Relaxed crystal structures

AlMoSiO5 (Pmc21), relaxed in r2SCAN:
{"group": "Pmc2_1", "cell": {"a": 5.775, "b": 7.943, "c": 8.21}, "sites": [["Al", "2a", 0, 0.119, 0], ["Al", "2b", 0.5, 0.3609, 0.291], ["Mo", "4c", 0.2751, 0.2533, 0.6404], ["Si", "2a", 0, 0.4, 0.2945], ["Si", "2b", 0.5, 0.1053, 0.9848], ["O", "2a", 0, 0.0866, 0.5806], ["O", "2a", 0, 0.2807, 0.1395], ["O", "2a", 0, 0.4027, 0.7364], ["O", "2b", 0.5, 0.0963, 0.516], ["O", "2b", 0.5, 0.1978, 0.1551], ["O", "2b", 0.5, 0.44, 0.7065], ["O", "4c", 0.2347, 0.3646, 0.4041], ["O", "4c", 0.2629, 0.1447, 0.8818]]}

Al3MoSi2O10 (Pm), relaxed in r2SCAN:
{"group": "Pm", "cell": {"a": 7.71, "b": 5.778, "c": 7.931, "beta": 89.69}, "sites": [["Mo", "2c", 0.253, 0.2784, 0.64], ["Al", "2c", 0.7505, 0.2472, 0.1417], ["Al", "1a", 0.1064, 0, -0.0016], ["Al", "1a", 0.8809, 0, 0.4873], ["Al", "1b", 0.3979, 0.5, 0.2797], ["Al", "1b", 0.6417, 0.5, 0.8085], ["Si", "1a", 0.4078, 0, 0.2911], ["Si", "1a", 0.6049, 0, 0.8033], ["Si", "1b", 0.0933, 0.5, 0.9934], ["Si", "1b", 0.8882, 0.5, 0.4738], ["O", "1a", 0.0938, 0, 0.564], ["O", "1a", 0.3991, 0, 0.7506], ["O", "1b", 0.0958, 0.5, 0.506], ["O", "1b", 0.4314, 0.5, 0.7355], ["O", "2c", 0.3885, 0.2393, 0.4034], ["O", "2c", 0.1168, 0.2648, 0.8786], ["O", "1a", 0.8994, 0, 0.0905], ["O", "1a", 0.6058, 0, 0.2164], ["O", "1b", 0.8932, 0.5, 0.0638], ["O", "1b", 0.6055, 0.5, 0.1911], ["O", "2c", 0.6497, 0.2302, 0.918], ["O", "2c", 0.849, 0.2625, 0.3671], ["O", "1a", 0.2726, 0, 0.1416], ["O", "1a", 0.7199, 0, 0.6372], ["O", "1b", 0.2273, 0.5, 0.143], ["O", "1b", 0.794, 0.5, 0.6511]]}

LaAlTcO5 (C2/c), relaxed in r2SCAN:
{"group": "C2/c", "cell": {"a": 6.741, "b": 9.107, "c": 7.257, "beta": 113.27}, "sites": [["La", "4e", 0, 0.1647, 0.25], ["Tc", "4b", 0.5, 0, 0.5], ["Al", "4e", 0, 0.1866, 0.75], ["O", "4e", 0.5, 0.073, 0.75], ["O", "8f", 0.1859, 0.0636, 0.9197], ["O", "8f", 0.3948, 0.2064, 0.3927]]}

LaAlTiO5 (C2/c), no spin, relaxed in r2SCAN:
{"group": "C2/c", "cell": {"a": 6.689, "b": 9.017, "c": 7.168, "beta": 112.74}, "sites": [["La", "4e", 0, 0.1686, 0.25], ["Ti", "4b", 0.5, 0, 0.5], ["Al", "4e", 0, 0.1849, 0.75], ["O", "4e", 0.5, 0.0661, 0.75], ["O", "8f", 0.1915, 0.0614, 0.9162], ["O", "8f", 0.399, 0.2052, 0.397]]}

SrLaAlTcO6 (P2/m), relaxed in r2SCAN:
{"group": "P2/m", "cell": {"a": 5.442, "b": 3.892, "c": 5.52, "beta": 90.23}, "sites": [["Sr", "1a", 0, 0, 0], ["La", "1g", 0.5, 0, 0.5], ["Al", "1f", 0, 0.5, 0.5], ["Tc", "1e", 0.5, 0.5, 0], ["O", "1c", 0, 0, 0.5], ["O", "1d", 0.5, 0, 0], ["O", "2n", 0.226, 0.5, 0.2384], ["O", "2n", 0.2752, 0.5, 0.7128]]}

SrLaAlTcO6 (Pmma), relaxed in r2SCAN:
{"group": "Pmma", "cell": {"a": 7.74, "b": 10.967, "c": 11.036}, "sites": [["Sr", "2e", 0.25, 0, 0.0023], ["Sr", "2e", 0.25, 0, 0.4994], ["Sr", "2f", 0.25, 0.5, 0.0058], ["Sr", "2f", 0.25, 0.5, 0.5008], ["La", "4k", 0.25, 0.2364, 0.7641], ["La", "4k", 0.25, 0.2366, 0.2351], ["Al", "4g", 0, 0.2441, 0], ["Al", "4i", 0.0027, 0, 0.7559], ["Tc", "4h", 0, 0.2459, 0.5], ["Tc", "4j", 0.0022, 0.5, 0.7536], ["O", "2e", 0.25, 0, 0.2629], ["O", "2e", 0.25, 0, 0.7726], ["O", "2f", 0.25, 0.5, 0.272], ["O", "2f", 0.25, 0.5, 0.7814], ["O", "4k", 0.25, 0.2463, 0.4636], ["O", "4k", 0.25, 0.2458, 0.984], ["O", "8l", 0.0152, 0.1272, 0.1273], ["O", "8l", 0.0232, 0.3673, 0.1237], ["O", "8l", 0.027, 0.1232, 0.6321], ["O", "8l", 0.0348, 0.3717, 0.6278]]}

Sr9La6Al6Tc4O35 (Immm), relaxed in r2SCAN:
{"group": "Immm", "cell": {"a": 19.246, "b": 3.857, "c": 20.213}, "sites": [["Tc", "8m", 0.1036, 0, 0.0985], ["Al", "8m", 0.3039, 0, 0.0946], ["Al", "4j", 0.5, 0, 0.0943], ["Sr", "2d", 0, 0.5, 0], ["Sr", "4f", 0.2078, 0.5, 0], ["La", "4f", 0.3998, 0.5, 0], ["Sr", "4j", 0, 0.5, 0.1853], ["Sr", "8m", 0.206, 0.5, 0.1833], ["La", "8m", 0.3995, 0.5, 0.1811], ["O", "4e", 0.1021, 0, 0], ["O", "4e", 0.3068, 0, 0], ["O", "2b", 0.5, 0, 0], ["O", "8m", 0.1021, 0, 0.2], ["O", "8m", 0.3085, 0, 0.1933], ["O", "4j", 0.5, 0, 0.1932], ["O", "8m", 0.103, 0.5, 0.0985], ["O", "8m", 0.3074, 0.5, 0.0947], ["O", "4i", 0.5, 0.5, 0.0955], ["O", "4i", 0, 0, 0.0982], ["O", "8m", 0.2069, 0, 0.0972], ["O", "8m", 0.4029, 0, 0.0949]]}

Sr9La6Al6Re4O35 (Immm), relaxed in r2SCAN:
{"group": "Immm", "cell": {"a": 19.279, "b": 3.865, "c": 20.225}, "sites": [["Re", "8m", 0.1037, 0, 0.0987], ["Al", "8m", 0.3042, 0, 0.0946], ["Al", "4j", 0.5, 0, 0.0943], ["Sr", "2d", 0, 0.5, 0], ["Sr", "4f", 0.2091, 0.5, 0], ["La", "4f", 0.4001, 0.5, 0], ["Sr", "4j", 0, 0.5, 0.1859], ["Sr", "8m", 0.2065, 0.5, 0.1834], ["La", "8m", 0.3995, 0.5, 0.181], ["O", "4e", 0.1027, 0, 0], ["O", "4e", 0.3071, 0, 0], ["O", "2b", 0.5, 0, 0], ["O", "8m", 0.1021, 0, 0.2004], ["O", "8m", 0.3087, 0, 0.1933], ["O", "4j", 0.5, 0, 0.193], ["O", "8m", 0.1032, 0.5, 0.0986], ["O", "8m", 0.3077, 0.5, 0.0947], ["O", "4i", 0.5, 0.5, 0.0953], ["O", "4i", 0, 0, 0.0982], ["O", "8m", 0.2076, 0, 0.0973], ["O", "8m", 0.4031, 0, 0.0948]]}

Ba3Sr6La6Al6Re4O35 (Immm), relaxed in r2SCAN:
{"group": "Immm", "cell": {"a": 19.388, "b": 3.889, "c": 20.321}, "sites": [["Re", "8m", 0.1038, 0, 0.1004], ["Al", "8m", 0.3055, 0, 0.0959], ["Al", "4j", 0.5, 0, 0.094], ["Ba", "2d", 0, 0.5, 0], ["Ba", "4f", 0.2074, 0.5, 0], ["La", "4f", 0.4006, 0.5, 0], ["Sr", "4j", 0, 0.5, 0.1873], ["Sr", "8m", 0.2071, 0.5, 0.1844], ["La", "8m", 0.4003, 0.5, 0.1808], ["O", "4e", 0.1029, 0, 0], ["O", "4e", 0.3096, 0, 0], ["O", "2b", 0.5, 0, 0], ["O", "8m", 0.1022, 0, 0.201], ["O", "8m", 0.3102, 0, 0.1935], ["O", "4j", 0.5, 0, 0.1925], ["O", "8m", 0.1034, 0.5, 0.1018], ["O", "8m", 0.3095, 0.5, 0.0962], ["O", "4i", 0.5, 0.5, 0.0949], ["O", "4i", 0, 0, 0.1021], ["O", "8m", 0.2079, 0, 0.1009], ["O", "8m", 0.4037, 0, 0.0951]]}

Ba3Sr2La10Al6Mo4O35 (Immm), relaxed in r2SCAN:
{"group": "Immm", "cell": {"a": 19.467, "b": 3.946, "c": 20.338}, "sites": [["Mo", "8m", 0.1044, 0, 0.1012], ["Al", "8m", 0.3071, 0, 0.0941], ["Al", "4j", 0.5, 0, 0.0945], ["Ba", "2d", 0, 0.5, 0], ["Ba", "4f", 0.2022, 0.5, 0], ["La", "4f", 0.4015, 0.5, 0], ["Sr", "4j", 0, 0.5, 0.1831], ["La", "8m", 0.203, 0.5, 0.1817], ["La", "8m", 0.4014, 0.5, 0.181], ["O", "4e", 0.1022, 0, 0], ["O", "4e", 0.3125, 0, 0], ["O", "2b", 0.5, 0, 0], ["O", "8m", 0.1128, 0, 0.2067], ["O", "8m", 0.3077, 0, 0.198], ["O", "4j", 0.5, 0, 0.1922], ["O", "8m", 0.1056, 0.5, 0.1048], ["O", "8m", 0.3102, 0.5, 0.0979], ["O", "4i", 0.5, 0.5, 0.0933], ["O", "4i", 0, 0, 0.1076], ["O", "8m", 0.2137, 0, 0.1024], ["O", "8m", 0.4037, 0, 0.0964]]}

Sr9Sm6Al6Tc4O35 (Immm), relaxed in r2SCAN:
{"group": "Immm", "cell": {"a": 19.094, "b": 3.826, "c": 19.937}, "sites": [["Tc", "8m", 0.1041, 0, 0.0999], ["Al", "8m", 0.3061, 0, 0.0952], ["Al", "4j", 0.5, 0, 0.094], ["Sr", "2d", 0, 0.5, 0], ["Sr", "4f", 0.2089, 0.5, 0], ["Sm", "4f", 0.3995, 0.5, 0], ["Sr", "4j", 0, 0.5, 0.1876], ["Sr", "8m", 0.2063, 0.5, 0.1848], ["Sm", "8m", 0.4009, 0.5, 0.1787], ["O", "4e", 0.1028, 0, 0], ["O", "4e", 0.3101, 0, 0], ["O", "2b", 0.5, 0, 0], ["O", "8m", 0.1024, 0, 0.2034], ["O", "8m", 0.3122, 0, 0.1933], ["O", "4j", 0.5, 0, 0.1927], ["O", "8m", 0.1037, 0.5, 0.0996], ["O", "8m", 0.3111, 0.5, 0.0944], ["O", "4i", 0.5, 0.5, 0.0961], ["O", "4i", 0, 0, 0.0989], ["O", "8m", 0.2083, 0, 0.0979], ["O", "8m", 0.404, 0, 0.0952]]}

Sr9La6Al6Re2Tc2O35 (C2/m), relaxed in r2SCAN:
{"group": "C2/m", "cell": {"a": 27.92, "b": 3.862, "c": 19.26, "beta": 133.61}, "sites": [["Re", "4i", 0.0986, 0, 0.9951], ["Tc", "4i", 0.0983, 0, 0.2018], ["Al", "4i", 0.0945, 0, 0.7905], ["Al", "4i", 0.0947, 0, 0.3987], ["Al", "4i", 0.0943, 0, 0.5942], ["Sr", "2b", 0, 0.5, 0], ["Sr", "4i", 0.0008, 0.5, 0.2093], ["La", "4i", 0.0001, 0.5, 0.4], ["Sr", "4i", 0.1856, 0.5, 0.1867], ["Sr", "4i", 0.1834, 0.5, 0.9768], ["Sr", "4i", 0.1832, 0.5, 0.389], ["La", "4i", 0.1811, 0.5, 0.7814], ["La", "4i", 0.1812, 0.5, 0.5805], ["O", "4i", -0.0002, 0, 0.1022], ["O", "4i", 0, 0, 0.3069], ["O", "2c", 0, 0, 0.5], ["O", "4i", 0.2001, 0, 0.0981], ["O", "4i", 0.2001, 0, 0.3021], ["O", "4i", 0.1934, 0, 0.8849], ["O", "4i", 0.1933, 0, 0.5021], ["O", "4i", 0.1931, 0, 0.693], ["O", "4i", 0.0987, 0.5, 0.9955], ["O", "4i", 0.0984, 0.5, 0.2015], ["O", "4i", 0.0948, 0.5, 0.7872], ["O", "4i", 0.0947, 0.5, 0.4022], ["O", "4i", 0.0954, 0.5, 0.5954], ["O", "4i", 0.098, 0, 0.098], ["O", "4i", 0.0973, 0, 0.8901], ["O", "4i", 0.0973, 0, 0.3045], ["O", "4i", 0.0949, 0, 0.6919], ["O", "4i", 0.0948, 0, 0.4977]]}

Ba3Sr6La6Al6Re4O35 (Immm), relaxed in HSE06:
{"group": "Immm", "cell": {"a": 19.287, "b": 3.931, "c": 20.168}, "sites": [["Re", "8m", 0.1036, 0, 0.1001], ["Al", "8m", 0.3055, 0, 0.0961], ["Al", "4j", 0.5, 0, 0.0943], ["Ba", "2d", 0, 0.5, 0], ["Ba", "4f", 0.2079, 0.5, 0], ["La", "4f", 0.4006, 0.5, 0], ["Sr", "4j", 0, 0.5, 0.1871], ["Sr", "8m", 0.2067, 0.5, 0.1842], ["La", "8m", 0.4003, 0.5, 0.1805], ["O", "4e", 0.1029, 0, 0], ["O", "4e", 0.3095, 0, 0], ["O", "2b", 0.5, 0, 0], ["O", "8m", 0.1019, 0, 0.2006], ["O", "8m", 0.3105, 0, 0.1935], ["O", "4j", 0.5, 0, 0.1924], ["O", "8m", 0.103, 0.5, 0.1039], ["O", "8m", 0.3098, 0.5, 0.0961], ["O", "4i", 0.5, 0.5, 0.095], ["O", "4i", 0, 0, 0.1011], ["O", "8m", 0.2075, 0, 0.1007], ["O", "8m", 0.4037, 0, 0.0952]]}

Ba3Sr6La6Al6Re4O35 (C2/m), relaxed in r2SCAN:
{"group": "C2/m", "cell": {"a": 28.17, "b": 3.882, "c": 19.453, "beta": 133.69}, "sites": [["Re", "4i", 0.0993, 0, 0.2011], ["Re", "4i", 0.0976, 0, 0.7955], ["Al", "4i", 0.0979, 0, 0.9985], ["Al", "4i", 0.0982, 0, 0.4017], ["Al", "4i", 0.0947, 0, 0.5932], ["Ba", "2b", 0, 0.5, 0], ["Ba", "4i", -0.0004, 0.5, 0.1989], ["La", "4i", 0.0046, 0.5, 0.4063], ["Sr", "4i", 0.1825, 0.5, 0.1796], ["Sr", "4i", 0.1832, 0.5, 0.9892], ["Sr", "4i", 0.1836, 0.5, 0.3878], ["La", "4i", 0.1853, 0.5, 0.7803], ["La", "4i", 0.1836, 0.5, 0.5823], ["O", "4i", 0.0016, 0, 0.8996], ["O", "4i", 0.9974, 0, 0.688], ["O", "2c", 0, 0, 0.5], ["O", "4i", 0.2008, 0, 0.3034], ["O", "4i", 0.2017, 0, 0.1026], ["O", "4i", 0.1968, 0, 0.8849], ["O", "4i", 0.194, 0, 0.5049], ["O", "4i", 0.1921, 0, 0.6934], ["O", "4i", 0.101, 0.5, 0.2033], ["O", "4i", 0.101, 0.5, 1.0002], ["O", "4i", 0.0977, 0.5, 0.7922], ["O", "4i", 0.0972, 0.5, 0.4068], ["O", "4i", 0.0944, 0.5, 0.5925], ["O", "4i", 0.1012, 0, 0.0993], ["O", "4i", 0.1024, 0, 0.9031], ["O", "4i", 0.0942, 0, 0.6883], ["O", "4i", 0.1011, 0, 0.3086], ["O", "4i", 0.0948, 0, 0.4979]]}
